Relaxed surfaces of YMg3Ga2 (Immm)

Miller indices refer to the conventional cell with roughly a = 4.4 Å, b = 8.5 Å, c = 14.0 Å. A slab's termination, or an adsorbate's site, needn't be the most stable one. Unless it was free, the lattice is the bulk crystal's, which may come from another functional.

A (100) slab (16 Ga, 24 Mg and 8 Y atoms), relaxed in RPBE:
48
Lattice="8.6589 0 0 0 14.1549 0 0 0 22.0245" pbc="T T F"
Mg 1.977 4.556 7.521
Mg 6.682 4.556 7.521
Ga 3.079 7.077 7.491
Ga 5.58 7.077 7.491
Mg 1.977 9.599 7.521
Mg 6.682 9.599 7.521
Mg 2.866 0 7.658
Mg 5.793 0 7.658
Ga 4.329 2.606 7.716
Ga 4.329 11.549 7.716
Y 0 1.764 8.072
Y 0 12.391 8.072
Ga 0 4.342 9.641
Ga 0 9.813 9.641
Y 4.329 5.216 9.745
Mg 1.443 7.077 9.668
Mg 7.216 7.077 9.668
Y 4.329 8.938 9.745
Mg 2.701 2.342 10.049
Mg 5.958 2.342 10.049
Mg 2.701 11.813 10.049
Mg 5.958 11.813 10.049
Ga 1.276 0 10.093
Ga 7.383 0 10.093
Ga 3.053 7.077 11.932
Ga 5.606 7.077 11.932
Mg 1.628 4.736 11.976
Mg 7.031 4.736 11.976
Mg 1.628 9.419 11.976
Mg 7.031 9.419 11.976
Y 0 1.861 12.28
Y 0 12.294 12.28
Mg 2.886 0 12.357
Mg 5.773 0 12.357
Ga 4.329 2.736 12.384
Ga 4.329 11.419 12.384
Y 4.329 5.314 13.952
Y 4.329 8.841 13.952
Ga 0 4.472 14.309
Ga 0 9.683 14.309
Mg 1.463 7.077 14.367
Mg 7.196 7.077 14.367
Ga 1.25 0 14.534
Ga 7.408 0 14.534
Mg 2.353 2.521 14.504
Mg 6.306 2.521 14.504
Mg 2.353 11.634 14.504
Mg 6.306 11.634 14.504

A (100) slab with Cl added as an adsorbate (1 Cl, 16 Ga, 24 Mg and 8 Y atoms), relaxed in RPBE with the first 24 atoms held:
49
Lattice="8.6589 0 0 0 14.1549 0 0 0 22.0245" pbc="T T F"
Ga 3.079 7.077 6.241
Ga 5.58 7.077 6.241
Mg 1.977 4.556 6.271
Mg 6.682 4.556 6.271
Mg 1.977 9.599 6.271
Mg 6.682 9.599 6.271
Mg 2.866 0 6.408
Mg 5.793 0 6.408
Ga 4.329 2.606 6.466
Ga 4.329 11.549 6.466
Y 0 1.764 6.822
Y 0 12.391 6.822
Ga 0 4.342 8.391
Mg 1.443 7.077 8.418
Mg 7.216 7.077 8.418
Ga 0 9.813 8.391
Y 4.329 5.216 8.495
Y 4.329 8.938 8.495
Ga 1.276 0 8.843
Ga 7.383 0 8.843
Mg 2.701 2.342 8.799
Mg 5.958 2.342 8.799
Mg 2.701 11.813 8.799
Mg 5.958 11.813 8.799
Mg 1.635 4.734 10.726
Mg 7.012 4.711 10.697
Ga 3.053 7.077 10.699
Ga 5.601 7.077 10.686
Mg 1.635 9.421 10.726
Mg 7.012 9.443 10.697
Y 8.652 1.862 10.992
Y 8.652 12.293 10.992
Mg 2.88 0 11.11
Mg 5.78 0 11.114
Ga 4.342 2.716 11.121
Ga 4.342 11.439 11.121
Y 4.335 5.263 12.697
Y 4.335 8.892 12.697
Mg 7.304 7.077 12.884
Ga 8.656 4.45 13.026
Mg 1.453 7.077 13.038
Ga 8.656 9.705 13.026
Mg 2.346 2.519 13.229
Mg 2.346 11.636 13.229
Ga 1.255 0 13.298
Ga 7.429 0 13.288
Mg 6.318 2.516 13.256
Mg 6.318 11.639 13.256
Cl 3.602 7.077 14.686

A (100) slab with Cl added as an adsorbate (1 Cl, 16 Ga, 24 Mg and 8 Y atoms), relaxed in RPBE with the first 24 atoms held:
49
Lattice="8.6589 0 0 0 14.1549 0 0 0 22.0245" pbc="T T F"
Ga 3.079 7.077 6.241
Ga 5.58 7.077 6.241
Mg 1.977 4.556 6.271
Mg 6.682 4.556 6.271
Mg 1.977 9.599 6.271
Mg 6.682 9.599 6.271
Mg 2.866 0 6.408
Mg 5.793 0 6.408
Ga 4.329 2.606 6.466
Ga 4.329 11.549 6.466
Y 0 1.764 6.822
Y 0 12.391 6.822
Ga 0 4.342 8.391
Mg 1.443 7.077 8.418
Mg 7.216 7.077 8.418
Ga 0 9.813 8.391
Y 4.329 5.216 8.495
Y 4.329 8.938 8.495
Ga 1.276 0 8.843
Ga 7.383 0 8.843
Mg 2.701 2.342 8.799
Mg 5.958 2.342 8.799
Mg 2.701 11.813 8.799
Mg 5.958 11.813 8.799
Mg 1.646 4.716 10.707
Mg 7.013 4.716 10.707
Ga 3.058 7.077 10.69
Ga 5.601 7.077 10.69
Mg 1.646 9.439 10.707
Mg 7.013 9.439 10.707
Y 0 1.854 10.999
Y 0 12.301 10.999
Mg 2.881 0 11.112
Mg 5.778 0 11.112
Ga 4.329 2.715 11.125
Ga 4.329 11.439 11.125
Y 4.329 5.268 12.708
Y 4.329 8.887 12.708
Mg 1.389 7.077 12.906
Mg 7.27 7.077 12.906
Ga 0 4.456 13.018
Ga 0 9.699 13.018
Mg 2.343 2.518 13.247
Mg 6.316 2.518 13.247
Mg 2.343 11.637 13.247
Mg 6.316 11.637 13.247
Ga 1.242 0 13.289
Ga 7.417 0 13.289
Cl 4.329 7.077 14.752

A (100) slab with Cl added as an adsorbate (1 Cl, 16 Ga, 24 Mg and 8 Y atoms), relaxed in RPBE with the first 24 atoms held:
49
Lattice="8.6589 0 0 0 14.1549 0 0 0 22.0245" pbc="T T F"
Ga 3.079 7.077 6.241
Ga 5.58 7.077 6.241
Mg 1.977 4.556 6.271
Mg 6.682 4.556 6.271
Mg 1.977 9.599 6.271
Mg 6.682 9.599 6.271
Mg 2.866 0 6.408
Mg 5.793 0 6.408
Ga 4.329 2.606 6.466
Ga 4.329 11.549 6.466
Y 0 1.764 6.822
Y 0 12.391 6.822
Ga 0 4.342 8.391
Mg 1.443 7.077 8.418
Mg 7.216 7.077 8.418
Ga 0 9.813 8.391
Y 4.329 5.216 8.495
Y 4.329 8.938 8.495
Ga 1.276 0 8.843
Ga 7.383 0 8.843
Mg 2.701 2.342 8.799
Mg 5.958 2.342 8.799
Mg 2.701 11.813 8.799
Mg 5.958 11.813 8.799
Mg 1.633 4.737 10.707
Mg 7.026 4.737 10.707
Ga 3.056 7.089 10.684
Ga 5.603 7.089 10.684
Mg 1.664 9.447 10.729
Mg 6.995 9.447 10.729
Y 0 1.864 11.006
Ga 4.329 2.715 11.134
Ga 4.329 11.308 11.056
Y 0 12.272 11.084
Mg 2.89 14.122 11.102
Mg 5.768 14.122 11.102
Y 4.329 5.298 12.665
Y 4.329 8.873 12.788
Ga 0 4.469 13.026
Ga 0 9.702 13.027
Mg 1.452 7.079 13.055
Mg 7.207 7.079 13.055
Mg 2.342 2.526 13.24
Mg 6.316 2.526 13.24
Ga 1.248 0.001 13.274
Ga 7.411 0.001 13.274
Mg 2.398 11.639 13.293
Mg 6.261 11.639 13.293
Cl 4.329 10.695 14.877
